Relaxed structures: Fm-3m NiSi2(110) on Fm-3m TiN(100)

4 cells of NiSi2(110) on 9 of TiN(100), with [1-12] along [01-3]; the film is strained by +2.3% and −3.5% in the plane and +0.8% along its normal. The learned potential PET-MAD placed the film on the substrate, for up to three pairs of terminations. DFT then relaxed up to 6 Å on each side of the interface, with the rest of the substrate held and the rest of the film rigid, and the same atoms of each slab alone.

The interface (54 N, 28 Ni, 56 Si and 54 Ti atoms), relaxed in r2SCAN+rVV10:
192
Lattice="2.9929 5.9858 0 -11.9716 2.9929 0 0 0 38.4" pbc="T T F"
N -11.97 2.992 6.827
N -8.977 2.993 6.827
N -5.984 2.993 6.827
N -2.991 2.993 6.827
N 0.001 2.993 6.827
N -8.977 5.985 6.827
N -5.984 5.985 6.827
N -2.991 5.985 6.827
N 0.001 5.985 6.827
Ti -4.489 1.494 7.009
Ti -1.496 1.494 7.009
Ti -10.475 4.487 7.009
Ti -7.482 4.487 7.009
Ti -4.489 4.487 7.009
Ti -1.496 4.487 7.009
Ti 1.496 4.487 7.009
Ti -7.482 7.48 7.009
Ti -4.489 7.48 7.009
N -4.49 1.495 8.99
N -1.497 1.495 8.99
Ti -8.981 2.991 9.01
Ti -5.988 2.991 9.01
Ti -2.995 2.991 9.01
Ti -0.002 2.991 9.01
N -10.475 4.488 8.99
N -7.482 4.488 8.99
N -4.49 4.488 8.99
N -1.497 4.488 8.99
N 1.496 4.488 8.99
Ti -8.981 5.984 9.01
Ti -5.988 5.984 9.01
Ti -2.995 5.984 9.01
Ti -0.002 5.984 9.01
Ti 2.991 5.984 9.01
N -7.482 7.481 8.99
N -4.49 7.481 8.99
Ti -4.492 1.496 11.09
Ti -1.499 1.496 11.09
N -8.979 2.992 11.12
N -5.986 2.992 11.12
N -2.993 2.992 11.12
N 0 2.992 11.12
Ti -10.478 4.489 11.09
Ti -7.485 4.489 11.09
Ti -4.492 4.489 11.09
Ti -1.499 4.489 11.09
Ti 1.494 4.489 11.09
N -8.979 5.984 11.12
N -5.986 5.984 11.12
N -2.993 5.984 11.12
N 0 5.984 11.12
N 2.992 5.984 11.12
Ti -7.485 7.482 11.09
Ti -4.492 7.482 11.09
N -4.494 1.496 13.207
N -1.5 1.496 13.204
Ti -8.985 2.991 13.238
Ti -5.99 2.987 13.244
Ti -2.993 2.998 13.244
Ti 0.002 2.995 13.237
N -10.477 4.489 13.202
N -7.483 4.49 13.204
N -4.489 4.49 13.207
N -1.5 4.493 13.209
N 1.495 4.488 13.202
Ti -8.976 5.986 13.229
Ti -5.979 5.986 13.246
Ti -2.995 5.986 13.199
Ti -0.01 5.985 13.246
Ti 2.986 5.986 13.229
N -7.485 7.484 13.202
N -4.489 7.479 13.208
Ti -1.5 1.512 15.345
Ti -10.477 4.49 15.326
Ti -7.483 4.475 15.345
Ti -1.52 4.506 15.347
Ti 1.49 4.492 15.339
Ti -7.48 7.48 15.339
Ti -4.47 7.467 15.346
N -0.006 0.004 15.364
Ti -4.513 1.483 15.358
N -8.979 2.989 15.374
N -5.983 2.994 15.37
N -3 2.992 15.37
N -0.004 2.997 15.374
Ti -4.469 4.504 15.357
N -8.977 5.982 15.364
N -5.983 5.981 15.361
N -2.995 5.986 15.354
N -0.007 5.991 15.361
N -4.506 1.506 17.386
N -1.507 1.489 17.377
N -10.478 4.49 17.357
N -7.477 4.498 17.377
N -4.477 4.481 17.386
N -1.468 4.476 17.413
N 1.519 4.49 17.372
Ti -5.945 5.997 17.432
Ti -0.045 5.976 17.432
N -7.509 7.483 17.373
N -4.522 7.497 17.412
Ti -6.01 2.942 17.466
Ti -9.016 3.028 17.463
Ti -2.973 3.046 17.467
Ti 0.032 2.959 17.464
Ti -8.967 5.988 17.468
Ti 2.977 5.985 17.468
Ti -2.995 5.987 17.907
Si 1.248 2.824 20.026
Si -10.235 3.174 20.026
Si -2.481 2.075 20.084
Si -6.506 3.923 20.083
Si -2.789 4.602 20.098
Si 0.981 5.425 20.056
Ni -4.876 5.659 20.146
Ni -1.119 6.325 20.147
Si -6.976 6.559 20.056
Si -3.206 7.383 20.097
Ni -0.359 1.108 20.177
Ni -8.628 4.891 20.177
Si -4.257 1.68 21.957
Si -0.521 2.445 21.975
Si -8.466 3.554 21.975
Ni 1.118 4.127 22.04
Si -4.732 4.319 21.957
Si -0.981 5.051 21.983
Si 2.772 5.804 22
Si -8.766 6.181 22
Si -5.014 6.933 21.983
Ni -7.112 7.858 22.04
Ni -6.354 2.624 22.078
Ni -2.634 3.374 22.078
Ni -0.38 1.133 23.938
Si -2.479 2.057 23.926
Si 1.268 2.808 23.909
Si -10.256 3.191 23.909
Si -6.509 3.942 23.926
Si -2.773 4.689 23.921
Ni -8.608 4.866 23.939
Si 0.969 5.436 23.908
Ni -4.871 5.619 23.934
Ni -1.124 6.366 23.934
Si -6.964 6.549 23.908
Si -3.223 7.296 23.922
Si -4.269 1.696 25.834
Si -0.527 2.444 25.834
Ni -6.365 2.626 25.834
Ni -2.624 3.374 25.834
Si -8.461 3.555 25.834
Ni 1.118 4.122 25.834
Si -4.72 4.303 25.834
Si -0.979 5.051 25.834
Si 2.763 5.8 25.834
Si -8.758 6.185 25.834
Si -5.017 6.933 25.834
Ni -7.113 7.864 25.834
Ni -0.379 1.131 27.733
Si -2.475 2.045 27.724
Si 1.266 2.793 27.724
Si -10.252 3.208 27.722
Si -6.511 3.956 27.722
Si -2.77 4.704 27.722
Ni -8.609 4.872 27.733
Si 0.971 5.452 27.722
Ni -4.868 5.62 27.733
Ni -1.127 6.369 27.733
Si -6.965 6.535 27.724
Si -3.224 7.283 27.724
Ni -6.362 2.629 29.535
Ni -2.621 3.377 29.535
Ni 1.12 4.125 29.535
Ni -7.11 7.866 29.535
Si -4.262 1.707 29.69
Si -0.52 2.455 29.69
Si -8.461 3.551 29.69
Si -4.72 4.299 29.69
Si -0.979 5.047 29.69
Si 2.762 5.795 29.69
Si -8.751 6.196 29.69
Si -5.01 6.944 29.69
Ni -0.372 1.133 31.489
Ni -8.603 4.874 31.489
Ni -4.862 5.623 31.489
Ni -1.121 6.371 31.489
Si -2.469 2.138 31.598
Si 1.272 2.886 31.598
Si -10.245 3.122 31.601
Si -6.504 3.87 31.601
Si -2.763 4.619 31.601
Si 0.978 5.367 31.601
Si -6.958 6.627 31.598
Si -3.217 7.375 31.598

The strained slab of Fm-3m NiSi2(110) alone (28 Ni and 56 Si atoms), relaxed in r2SCAN+rVV10:
84
Lattice="2.9929 5.9858 0 -11.9716 2.9929 0 0 0 25.6" pbc="T T F"
Si -2.478 2.138 7.044
Si 1.264 2.886 7.044
Si -10.252 3.12 7.044
Si -6.511 3.868 7.044
Si -2.77 4.616 7.044
Si 0.971 5.364 7.044
Si -6.967 6.628 7.044
Si -3.226 7.376 7.044
Ni -0.379 1.133 7.128
Ni -8.609 4.874 7.128
Ni -4.868 5.622 7.128
Ni -1.127 6.37 7.128
Si -4.265 1.706 8.927
Si -0.524 2.454 8.927
Si -8.466 3.553 8.928
Si -4.725 4.301 8.928
Si -0.984 5.049 8.928
Si 2.757 5.797 8.928
Si -8.755 6.195 8.927
Si -5.013 6.943 8.927
Ni -6.366 2.629 9.084
Ni -2.625 3.377 9.084
Ni 1.117 4.125 9.084
Ni -7.114 7.867 9.084
Ni -0.381 1.132 10.89
Si -2.478 2.054 10.901
Si 1.263 2.802 10.901
Si -10.256 3.203 10.901
Si -6.515 3.951 10.901
Si -2.774 4.699 10.901
Ni -8.612 4.873 10.89
Si 0.967 5.448 10.901
Ni -4.871 5.621 10.89
Ni -1.129 6.369 10.89
Si -6.967 6.543 10.901
Si -3.226 7.292 10.901
Si -4.272 1.698 12.803
Si -0.531 2.446 12.803
Ni -6.368 2.628 12.802
Ni -2.627 3.376 12.802
Si -8.465 3.557 12.803
Ni 1.114 4.125 12.802
Si -4.723 4.305 12.803
Si -0.982 5.054 12.803
Si 2.759 5.802 12.803
Si -8.762 6.187 12.803
Si -5.02 6.935 12.803
Ni -7.117 7.866 12.802
Ni -0.382 1.133 14.702
Si -2.479 2.047 14.692
Si 1.262 2.796 14.692
Si -10.256 3.21 14.691
Si -6.515 3.958 14.691
Si -2.774 4.706 14.691
Ni -8.613 4.874 14.702
Si 0.968 5.455 14.691
Ni -4.872 5.622 14.702
Ni -1.13 6.371 14.702
Si -6.968 6.537 14.692
Si -3.227 7.285 14.692
Ni -6.366 2.631 16.504
Ni -2.624 3.379 16.504
Ni 1.117 4.127 16.504
Ni -7.114 7.868 16.504
Si -4.265 1.709 16.659
Si -0.524 2.457 16.659
Si -8.465 3.553 16.658
Si -4.724 4.301 16.658
Si -0.983 5.049 16.658
Si 2.758 5.797 16.658
Si -8.755 6.198 16.659
Si -5.013 6.947 16.659
Ni -0.376 1.135 18.457
Ni -8.606 4.877 18.457
Ni -4.865 5.625 18.457
Ni -1.124 6.373 18.457
Si -2.473 2.14 18.567
Si 1.269 2.888 18.567
Si -10.249 3.124 18.569
Si -6.508 3.872 18.569
Si -2.767 4.621 18.569
Si 0.974 5.369 18.569
Si -6.962 6.629 18.567
Si -3.221 7.377 18.567
